Relaxed structures: CuZn(110) on WC-ended W2C(110) (ζ-Fe2N structure)

The metal film is strained to fit the substrate, and the learned potential PET-MAD placed it. DFT then relaxed the substrate's upper half and the film's two nearest planes, with the rest of the film rigid.

The strained film alone (40 Cu and 40 Zn atoms), relaxed in r2SCAN+rVV10:
80
Lattice="0 5.1952 0 -23.0364 0 0 0 0 29.5047" pbc="T T F"
Zn -2.841 0.299 17.614
Zn -9.754 0.816 17.611
Zn -16.665 1.339 17.612
Zn -0.537 1.859 17.614
Zn -7.45 2.379 17.611
Zn -14.359 2.893 17.612
Zn -21.274 3.42 17.608
Zn -5.146 3.935 17.611
Zn -12.058 4.453 17.611
Zn -18.966 4.966 17.613
Cu -14.362 0.295 17.749
Cu -21.266 0.822 17.744
Cu -5.146 1.339 17.745
Cu -12.057 1.855 17.744
Cu -2.842 2.897 17.747
Cu -9.755 3.414 17.745
Cu -16.66 3.937 17.745
Cu -0.54 4.457 17.744
Cu -7.449 4.974 17.746
Cu -18.975 2.368 17.752
Zn -22.619 0.338 19.78
Cu -11.109 0.35 19.772
Cu -18.021 0.87 19.771
Zn -6.495 0.854 19.782
Zn -13.405 1.374 19.782
Cu -1.894 1.392 19.773
Zn -20.317 1.893 19.782
Cu -8.806 1.909 19.771
Cu -15.715 2.429 19.772
Zn -4.191 2.412 19.782
Zn -11.102 2.932 19.782
Cu -22.625 2.952 19.772
Zn -18.012 3.451 19.78
Cu -6.501 3.468 19.772
Cu -13.413 3.989 19.772
Zn -1.887 3.973 19.782
Cu -20.324 4.506 19.771
Zn -8.799 4.49 19.781
Zn -15.71 5.01 19.784
Cu -4.198 5.026 19.771
Cu -14.296 0.206 21.863
Zn -2.778 0.206 21.863
Cu -21.207 0.726 21.863
Zn -9.688 0.726 21.863
Zn -16.599 1.245 21.863
Cu -5.081 1.245 21.863
Cu -11.992 1.765 21.863
Zn -0.474 1.765 21.863
Cu -18.903 2.284 21.863
Zn -7.385 2.284 21.863
Zn -14.296 2.804 21.863
Cu -2.777 2.804 21.863
Zn -21.207 3.323 21.863
Cu -9.688 3.323 21.863
Cu -16.599 3.843 21.863
Zn -5.081 3.843 21.863
Zn -11.992 4.362 21.863
Cu -0.474 4.362 21.863
Zn -18.903 4.882 21.863
Cu -7.385 4.882 21.863
Cu -17.751 0.466 23.918
Zn -6.233 0.466 23.918
Zn -13.144 0.986 23.918
Cu -1.626 0.986 23.918
Zn -20.055 1.505 23.918
Cu -8.537 1.505 23.918
Cu -15.447 2.025 23.918
Zn -3.929 2.025 23.918
Cu -22.358 2.544 23.918
Zn -10.84 2.544 23.918
Zn -17.751 3.064 23.918
Cu -6.233 3.064 23.918
Cu -13.144 3.583 23.918
Zn -1.626 3.583 23.918
Cu -20.055 4.103 23.918
Zn -8.537 4.103 23.918
Zn -15.448 4.622 23.918
Cu -3.929 4.622 23.918
Zn -22.358 5.142 23.918
Cu -10.84 5.142 23.918

The substrate's slab alone (36 C and 72 W atoms), relaxed in r2SCAN+rVV10:
108
Lattice="0 5.1952 0 -23.0364 0 0 0 0 29.5047" pbc="T T F"
C -21.899 1.214 5.5
C -14.22 1.214 5.5
C -6.541 1.214 5.5
C -18.059 1.382 5.501
C -10.38 1.382 5.501
C -2.702 1.382 5.501
W -16.16 0.579 5.801
W -8.481 0.579 5.801
W -0.802 0.579 5.801
W -19.999 2.018 5.8
W -12.321 2.018 5.8
W -4.642 2.018 5.8
C -19.386 3.89 6.342
C -15.546 3.902 6.342
C -11.707 3.89 6.342
C -7.867 3.902 6.342
C -4.028 3.89 6.342
C -0.188 3.902 6.342
W -17.464 3.062 6.638
W -9.785 3.062 6.638
W -2.106 3.062 6.638
W -21.303 4.73 6.638
W -13.625 4.73 6.638
W -5.946 4.73 6.638
W -18.651 0.368 7.411
W -10.972 0.368 7.411
W -3.293 0.368 7.411
W -22.49 2.228 7.411
W -14.811 2.228 7.411
W -7.132 2.228 7.411
W -19.765 3.017 8.35
W -12.086 3.017 8.35
W -4.407 3.017 8.35
W -15.926 4.775 8.35
W -8.247 4.775 8.35
W -0.568 4.775 8.35
W -20.995 0.405 9.237
W -13.316 0.405 9.237
W -5.637 0.405 9.237
W -17.155 2.193 9.237
W -9.476 2.193 9.237
W -1.797 2.193 9.237
C -22.901 1.325 9.292
C -19.062 1.272 9.292
C -15.223 1.325 9.292
C -11.383 1.272 9.292
C -7.544 1.325 9.292
C -3.704 1.272 9.292
W -22.162 3.019 10.249
W -14.483 3.019 10.249
W -6.804 3.019 10.249
C -20.233 3.896 10.202
C -16.394 3.896 10.202
C -12.554 3.896 10.202
C -8.715 3.896 10.202
C -4.875 3.896 10.202
C -1.036 3.896 10.202
W -18.322 4.774 10.249
W -10.644 4.774 10.249
W -2.965 4.774 10.249
W -15.641 0.406 11.167
W -7.963 0.406 11.167
W -0.284 0.406 11.167
W -19.481 2.191 11.167
W -11.802 2.191 11.167
W -4.123 2.191 11.167
W -16.948 3.028 12.065
W -9.269 3.028 12.065
W -1.591 3.028 12.065
W -20.787 4.764 12.066
W -13.109 4.764 12.066
W -5.43 4.764 12.066
W -18.081 0.323 13.004
W -10.402 0.323 13.004
W -2.724 0.323 13.004
C -20.004 1.313 12.963
C -16.164 1.284 12.963
C -12.325 1.313 12.963
C -8.486 1.284 12.963
C -4.646 1.313 12.963
C -0.807 1.284 12.963
W -21.921 2.274 13.004
W -14.242 2.274 13.004
W -6.564 2.274 13.004
W -19.174 3.024 13.974
W -11.495 3.024 13.974
W -3.816 3.024 13.974
W -23.013 4.769 13.974
W -15.334 4.769 13.974
W -7.655 4.769 13.974
W -20.596 0.475 14.722
W -12.918 0.475 14.722
W -5.239 0.475 14.722
W -16.757 2.123 14.722
W -9.079 2.123 14.722
W -1.4 2.123 14.722
W -21.614 3.069 15.49
W -13.936 3.069 15.49
W -6.257 3.069 15.49
W -17.777 4.723 15.49
W -10.098 4.723 15.49
W -2.419 4.723 15.49
C -15.992 3.733 15.749
C -8.314 3.733 15.749
C -0.635 3.733 15.749
C -19.832 4.06 15.751
C -12.153 4.06 15.751
C -4.474 4.06 15.751

The strained film alone (40 Cu and 40 Zn atoms), relaxed in r2SCAN+rVV10:
80
Lattice="0 5.1952 0 -23.0364 0 0 0 0 29.5047" pbc="T T F"
Zn -9.893 0.031 17.875
Zn -16.804 0.551 17.875
Zn -0.678 1.071 17.875
Zn -7.589 1.59 17.875
Zn -14.5 2.11 17.875
Zn -21.411 2.629 17.875
Zn -5.285 3.149 17.875
Zn -12.196 3.668 17.875
Zn -19.107 4.188 17.875
Zn -2.982 4.707 17.875
Cu -21.411 0.031 18.025
Cu -5.285 0.551 18.025
Cu -12.197 1.07 18.025
Cu -19.107 1.59 18.025
Cu -2.982 2.11 18.025
Cu -9.893 2.629 18.025
Cu -16.804 3.149 18.025
Cu -0.678 3.668 18.025
Cu -7.589 4.188 18.025
Cu -14.5 4.707 18.025
Cu -1.833 0.297 20.04
Cu -8.744 0.816 20.04
Cu -15.655 1.336 20.04
Cu -22.566 1.855 20.04
Cu -6.441 2.375 20.04
Cu -13.352 2.894 20.04
Cu -20.262 3.414 20.04
Cu -4.137 3.933 20.04
Cu -11.048 4.453 20.04
Cu -17.959 4.972 20.04
Zn -13.352 0.296 20.071
Zn -20.263 0.816 20.071
Zn -4.137 1.335 20.071
Zn -11.048 1.855 20.071
Zn -17.959 2.374 20.071
Zn -1.833 2.894 20.071
Zn -8.744 3.413 20.071
Zn -15.655 3.933 20.071
Zn -22.566 4.452 20.071
Zn -6.441 4.972 20.071
Cu -21.412 0.034 22.156
Zn -9.894 0.034 22.156
Zn -16.805 0.554 22.156
Cu -5.287 0.554 22.156
Cu -12.198 1.074 22.156
Zn -0.68 1.074 22.156
Cu -19.109 1.593 22.156
Zn -7.59 1.593 22.156
Zn -14.501 2.113 22.156
Cu -2.983 2.113 22.156
Zn -21.412 2.632 22.156
Cu -9.894 2.632 22.156
Cu -16.805 3.152 22.156
Zn -5.287 3.152 22.156
Zn -12.198 3.671 22.156
Cu -0.679 3.671 22.156
Zn -19.109 4.191 22.156
Cu -7.59 4.191 22.156
Cu -14.501 4.71 22.156
Zn -2.983 4.71 22.156
Zn -13.35 0.294 24.211
Cu -1.831 0.294 24.212
Zn -20.261 0.814 24.211
Cu -8.742 0.814 24.212
Cu -15.653 1.333 24.212
Zn -4.135 1.333 24.211
Cu -22.564 1.853 24.212
Zn -11.046 1.853 24.211
Zn -17.957 2.372 24.211
Cu -6.439 2.372 24.212
Cu -13.349 2.892 24.212
Zn -1.831 2.892 24.211
Cu -20.261 3.411 24.212
Zn -8.742 3.411 24.211
Zn -15.653 3.931 24.211
Cu -4.135 3.931 24.212
Zn -22.564 4.45 24.211
Cu -11.046 4.45 24.212
Cu -17.957 4.97 24.212
Zn -6.439 4.97 24.211
